Relaxed structures from a DFT study of interstitial Ti inside the layer in free-standing monolayer InSe

They can include metastable forms and reference structures, such as a clean host or a free molecule. Learned potentials proposed many of the starting structures, and made any amorphous part.

A slab (In72Se72Ti), relaxed in rev-vdW-DF2:
145
Lattice="24.2958 0 0 -12.1479 21.0408 0 0 0 21" pbc="T T F"
Se 5.791 19.736 7.349
Se 20.231 2.511 7.444
Se 12.129 2.344 7.634
Se 16.18 2.34 7.627
Se 14.159 5.874 7.637
Se 18.197 5.914 7.615
Se -6.007 19.841 7.646
Se 1.921 19.845 7.605
Se 8.105 2.345 7.675
Se 4.082 2.357 7.711
Se -1.998 5.798 7.717
Se 2.045 5.888 7.672
Se 6.082 5.865 7.697
Se 10.117 5.868 7.669
Se -4.042 9.347 7.677
Se 0 9.331 7.704
Se 4.06 9.364 7.713
Se 8.103 9.378 7.701
Se 12.139 9.387 7.685
Se 16.181 9.395 7.664
Se -2.03 12.84 7.688
Se 2.018 12.833 7.694
Se -6.082 12.866 7.696
Se 6.088 12.876 7.717
Se 10.117 12.9 7.728
Se 14.155 12.909 7.707
Se -4.062 16.35 7.697
Se -0.028 16.333 7.666
Se 4.018 16.32 7.683
Se -8.119 16.387 7.748
Se -2.042 19.858 7.654
Se 8.137 16.404 7.806
Se 12.111 16.451 7.845
Se 0.075 2.164 7.929
Se -10.154 19.925 7.871
Se 10.033 20.054 8.104
In 19.776 0.137 8.618
In 12.113 0.009 8.936
In 22.262 3.413 8.942
In 10.131 3.525 8.95
In 14.156 3.524 8.908
In 18.223 3.556 8.863
In 16.178 7.047 8.933
In 20.244 6.997 8.946
In 1.989 17.528 8.934
In 6.017 17.583 8.92
In -7.979 21.026 8.947
In 3.972 20.998 8.853
In 8.122 0.006 8.967
In 6.106 3.528 8.985
In 2.062 3.58 8.974
In 0.007 6.998 9.001
In 4.065 7.028 9.001
In 8.108 7.036 8.98
In 12.146 7.035 8.952
In -6.072 10.517 8.965
In -2.025 10.507 8.982
In 2.018 10.507 8.997
In 6.082 10.537 9.002
In 10.124 10.548 8.994
In 14.165 10.555 8.971
In -8.098 14.033 9.006
In -4.047 14.013 8.985
In -0.008 14.009 8.976
In 4.033 14.004 8.995
In 8.092 14.039 9.042
In 12.139 14.055 9.03
In -6.063 17.535 9.005
In -2.03 17.529 8.964
In -10.104 17.574 9.085
In 10.086 17.623 9.15
In 0.875 0.371 9.845
In 10.301 20.543 10.859
In 19.805 0.18 11.45
In 12.148 0.01 11.739
In 14.151 3.523 11.709
In 18.193 3.551 11.676
In 16.185 7.026 11.738
In 2.011 17.532 11.741
In 6.065 17.574 11.739
In 4.002 21.014 11.671
In 4.196 0.023 11.76
In 8.153 0 11.773
In 22.163 3.444 11.758
In 2.097 3.496 11.787
In 6.117 3.528 11.79
In 10.139 3.522 11.756
In 0.013 6.972 11.808
In 4.049 7.007 11.811
In 8.108 7.029 11.786
In 12.149 7.025 11.758
In 20.238 6.996 11.754
In -6.063 10.501 11.773
In -2.017 10.497 11.788
In 2.02 10.505 11.804
In 6.078 10.528 11.809
In 10.123 10.53 11.801
In 14.184 10.516 11.777
In -8.073 14.005 11.812
In -4.032 14.008 11.79
In 0.004 14.01 11.783
In 4.046 14.013 11.797
In 8.102 14.038 11.847
In 12.174 13.98 11.829
In -6.04 17.543 11.816
In -2.008 17.528 11.771
In 14.197 17.481 11.886
In 10.169 17.559 12.047
Ti 0.326 0.026 12.592
Se 16.185 2.327 12.938
Se 12.16 2.345 13.034
Se 20.128 2.318 13.034
Se -2.045 5.794 13.044
Se 14.172 5.842 13.03
Se 18.194 5.851 13.029
Se 4.047 16.381 13.028
Se 2.008 19.872 13.025
Se 6.015 19.897 13.04
Se 4.112 2.339 13.092
Se 8.137 2.341 13.062
Se -0.002 2.392 13.142
Se 2.039 5.83 13.12
Se 6.094 5.858 13.086
Se 10.136 5.852 13.058
Se -4.045 9.321 13.063
Se -0.003 9.32 13.085
Se 4.053 9.35 13.092
Se 16.203 9.34 13.059
Se 8.104 9.356 13.092
Se 12.156 9.351 13.066
Se -6.046 12.827 13.083
Se -2.011 12.835 13.079
Se 2.021 12.847 13.088
Se 14.207 12.823 13.106
Se 6.065 12.861 13.112
Se 10.127 12.852 13.122
Se -8.034 16.329 13.124
Se -4.015 16.347 13.075
Se 0.012 16.354 13.058
Se 8.031 16.39 13.131
Se -5.962 19.872 13.111
Se -1.983 19.867 13.06
Se 12.209 16.264 13.185
Se -9.797 19.813 13.23
Se 10.851 19.66 13.651

A slab (In72Se72Ti, charge -1, net moment 1 μB), relaxed in rev-vdW-DF2:
145
Lattice="24.2958 0 0 -12.1479 21.0408 0 0 0 21" pbc="T T F"
Se 5.766 19.723 7.305
Se 20.233 2.502 7.433
Se 12.129 2.346 7.631
Se 16.181 2.343 7.617
Se 14.16 5.875 7.635
Se 18.2 5.914 7.613
Se -5.994 19.838 7.638
Se 1.909 19.844 7.594
Se 8.107 2.346 7.676
Se 4.087 2.35 7.73
Se -1.996 5.776 7.734
Se 2.044 5.882 7.676
Se 6.082 5.867 7.699
Se 10.118 5.869 7.669
Se -4.041 9.341 7.677
Se -0.003 9.322 7.704
Se 4.057 9.356 7.714
Se 8.103 9.378 7.697
Se 12.14 9.388 7.68
Se 16.181 9.395 7.662
Se -2.034 12.835 7.685
Se 2.009 12.824 7.686
Se -6.083 12.864 7.69
Se 6.079 12.865 7.702
Se 10.119 12.903 7.715
Se 14.155 12.91 7.696
Se -4.063 16.346 7.692
Se -0.037 16.328 7.656
Se 4.001 16.308 7.661
Se -8.122 16.394 7.75
Se 8.106 16.382 7.75
Se -2.044 19.858 7.652
Se 12.122 16.461 7.827
Se -10.141 19.943 7.848
Se 0.077 2.163 7.873
Se 9.944 20.028 8.036
In 19.704 0.147 8.682
In 3.981 20.989 8.827
In 12.112 0.009 8.932
In 22.274 3.361 8.948
In 10.132 3.524 8.949
In 14.164 3.521 8.901
In 18.244 3.544 8.851
In 12.149 7.037 8.948
In 16.186 7.044 8.931
In 20.253 6.984 8.948
In 1.985 17.525 8.918
In 6.01 17.586 8.878
In 8.121 0.007 8.968
In 6.104 3.528 8.989
In 2.034 3.561 8.979
In 0.004 6.985 9.007
In 4.055 7.019 9.005
In 8.106 7.037 8.979
In -6.069 10.515 8.961
In -2.025 10.5 8.981
In 2.012 10.499 8.995
In 6.077 10.534 8.997
In 10.124 10.556 8.985
In 14.166 10.561 8.965
In -8.1 14.04 8.995
In -4.049 14.012 8.98
In -0.011 14.005 8.969
In 4.027 13.999 8.979
In 8.082 14.045 9.018
In 12.14 14.074 9.014
In -6.064 17.537 9.002
In -2.035 17.527 8.957
In -7.971 21.012 8.955
In -10.113 17.61 9.081
In 10.055 17.607 9.118
In 0.956 0.422 9.864
In 10.404 20.565 10.676
In 19.95 0.103 11.529
In 4.03 21.012 11.645
In 12.154 0.009 11.734
In 14.165 3.518 11.703
In 18.23 3.528 11.663
In 16.197 7.02 11.736
In 2.013 17.538 11.725
In 6.072 17.582 11.701
In 4.14 0.007 11.773
In 8.142 0 11.773
In 22.248 3.408 11.773
In 2.026 3.482 11.797
In 6.103 3.523 11.791
In 10.138 3.52 11.755
In 0.012 6.97 11.815
In 4.041 7.004 11.815
In 8.105 7.03 11.785
In 12.153 7.026 11.755
In 20.248 6.987 11.756
In -6.061 10.503 11.769
In -2.019 10.498 11.787
In 2.018 10.506 11.802
In 6.078 10.536 11.804
In 10.124 10.542 11.792
In 14.185 10.524 11.77
In -8.078 14.014 11.8
In -4.036 14.013 11.785
In 0.003 14.013 11.776
In 4.048 14.017 11.781
In 12.173 14.011 11.814
In 8.106 14.065 11.823
In -2.011 17.532 11.765
In -6.047 17.552 11.813
In -10.116 17.539 11.885
In 10.183 17.647 12.016
Ti -11.858 20.968 12.58
Se 16.201 2.32 12.921
Se 12.166 2.346 13.027
Se 20.16 2.319 13.029
Se -2.042 5.795 13.045
Se 14.176 5.84 13.024
Se 18.2 5.838 13.021
Se 0.014 16.36 13.047
Se 4.053 16.387 13
Se 2.022 19.876 13.006
Se 6.012 19.885 13.032
Se 4.09 2.344 13.072
Se 8.136 2.343 13.061
Se 2.04 5.84 13.127
Se 6.095 5.858 13.087
Se 10.138 5.854 13.054
Se -4.047 9.323 13.061
Se -0.004 9.329 13.086
Se 16.202 9.341 13.051
Se 4.056 9.357 13.087
Se 8.107 9.362 13.084
Se 12.156 9.356 13.057
Se -6.052 12.832 13.074
Se -2.014 12.841 13.072
Se 14.201 12.833 13.093
Se 2.023 12.853 13.078
Se 6.073 12.875 13.093
Se 10.126 12.867 13.1
Se -8.047 16.336 13.102
Se -4.017 16.351 13.069
Se 8.045 16.417 13.09
Se -5.97 19.877 13.11
Se -1.983 19.87 13.053
Se 0.011 2.345 13.186
Se 12.194 16.291 13.162
Se -9.789 19.795 13.318
Se 10.742 19.707 13.695

A slab (In72Se72Ti, charge -2, net moment 2 μB), relaxed in rev-vdW-DF2:
145
Lattice="24.2958 0 0 -12.1479 21.0408 0 0 0 21" pbc="T T F"
Se 0.064 2.609 7.415
Se 7.896 16.175 7.416
Se 16.168 2.355 7.625
Se 20.234 2.379 7.626
Se 6.032 19.862 7.626
Se 10.13 19.868 7.575
Se 12.12 2.341 7.701
Se 6.077 5.838 7.747
Se 10.119 5.847 7.736
Se -2.051 5.932 7.652
Se 2.059 5.905 7.704
Se 14.156 5.868 7.701
Se 18.199 5.901 7.651
Se -4.09 9.411 7.724
Se -0.018 9.388 7.702
Se 4.047 9.353 7.72
Se 8.106 9.352 7.747
Se 16.17 9.405 7.745
Se 6.039 12.799 7.704
Se -2.08 12.89 7.746
Se 1.984 12.855 7.702
Se 3.96 16.344 7.652
Se -0.072 16.37 7.724
Se -2.085 19.868 7.745
Se 1.965 19.864 7.651
Se 4.057 2.292 7.82
Se 8.081 2.327 7.757
Se 12.148 9.372 7.758
Se -6.147 12.93 7.815
Se 10.167 12.875 7.821
Se -4.148 16.392 7.815
Se 14.127 12.924 7.872
Se -6.153 19.878 7.872
Se 12.036 16.431 7.969
Se -8.296 16.479 8.016
Se -10.235 19.936 7.967
In 8.118 21.029 8.812
In 16.157 0.004 8.902
In -1.983 3.549 8.869
In 18.199 3.539 8.902
In 6.058 17.476 8.871
In -0.157 0.456 8.96
In 10.113 3.506 9.021
In 14.164 3.511 8.961
In 2.012 3.561 8.977
In -0.006 7.039 8.969
In 4.063 7.034 9.031
In 8.098 7.014 9.033
In 12.144 7.024 9.021
In 16.186 7.041 8.983
In 20.221 7.049 8.973
In -2.043 10.541 9.01
In 2.016 10.525 9.002
In 6.063 10.499 9.031
In 18.192 10.565 9.048
In -0.027 14.033 9.01
In 4.024 14.02 8.97
In 8.045 14.011 8.977
In 9.649 17.444 8.961
In -2.078 17.537 9.048
In 1.98 17.538 8.973
In -0.029 21.037 8.983
In 8.063 0.001 9.073
In 6.072 3.508 9.059
In 10.121 10.522 9.059
In 14.154 10.551 9.074
In -4.088 14.049 9.081
In 12.116 14.102 9.201
In 16.142 14.093 9.168
In -6.159 17.549 9.167
In -8.179 21.031 9.201
In 13.929 17.675 9.392
Ti 10.451 19.684 10.378
In 16.16 -0.001 11.705
In 20.172 0.042 11.671
In -1.921 3.367 11.682
In 18.204 3.539 11.705
In 6.245 17.513 11.684
In 2.007 3.459 11.8
In 10.129 3.504 11.829
In 14.18 3.502 11.771
In -4.021 6.965 11.78
In 0.005 6.988 11.778
In 4.057 7.008 11.837
In 8.102 7.012 11.843
In 12.153 7.01 11.83
In 16.207 7.01 11.792
In -2.008 10.503 11.819
In 2.035 10.514 11.814
In 6.083 10.517 11.837
In 0.022 14.02 11.819
In 4.073 14.035 11.779
In 8.131 14.066 11.8
In 2.08 17.533 11.78
In 0.008 21.034 11.792
In 6.088 3.505 11.865
In -6.048 10.491 11.856
In 10.132 10.509 11.865
In 14.19 10.495 11.879
In -4.024 14.012 11.89
In -1.986 17.526 11.856
In -4.018 21.038 11.879
In -8.058 13.992 11.971
In 12.208 14.026 12.022
In -6.024 17.516 11.971
In 10.53 17.456 12.019
In -11.875 20.727 12.019
In -8.068 20.989 12.021
In -10.059 17.497 12.21
Se 20.233 2.367 12.94
Se 6.041 19.868 12.942
Se 16.217 2.326 13.02
Se -1.999 5.738 13.003
Se 4.153 16.395 13.005
Se 0.045 2.236 13.076
Se 12.173 2.332 13.084
Se 2.02 5.821 13.076
Se 10.134 5.839 13.123
Se 14.19 5.826 13.084
Se 18.227 5.83 13.063
Se 6.081 5.852 13.141
Se -4.011 9.292 13.101
Se 0.015 9.321 13.09
Se 8.096 9.342 13.141
Se 16.223 9.308 13.137
Se 4.05 9.351 13.121
Se -1.978 12.831 13.131
Se 2.058 12.86 13.09
Se 6.092 12.874 13.076
Se 0.069 16.361 13.101
Se 8.209 16.378 13.076
Se -1.974 19.871 13.137
Se 2.039 19.874 13.064
Se 9.909 19.997 13.108
Se 8.125 2.348 13.153
Se 4.051 2.377 13.151
Se 12.152 9.324 13.154
Se -6.008 12.794 13.199
Se 10.09 12.837 13.152
Se 14.223 12.773 13.246
Se -3.961 16.339 13.199
Se -5.975 19.871 13.246
Se -7.95 16.279 13.333
Se 12.335 16.185 13.584
Se -9.873 19.8 13.585
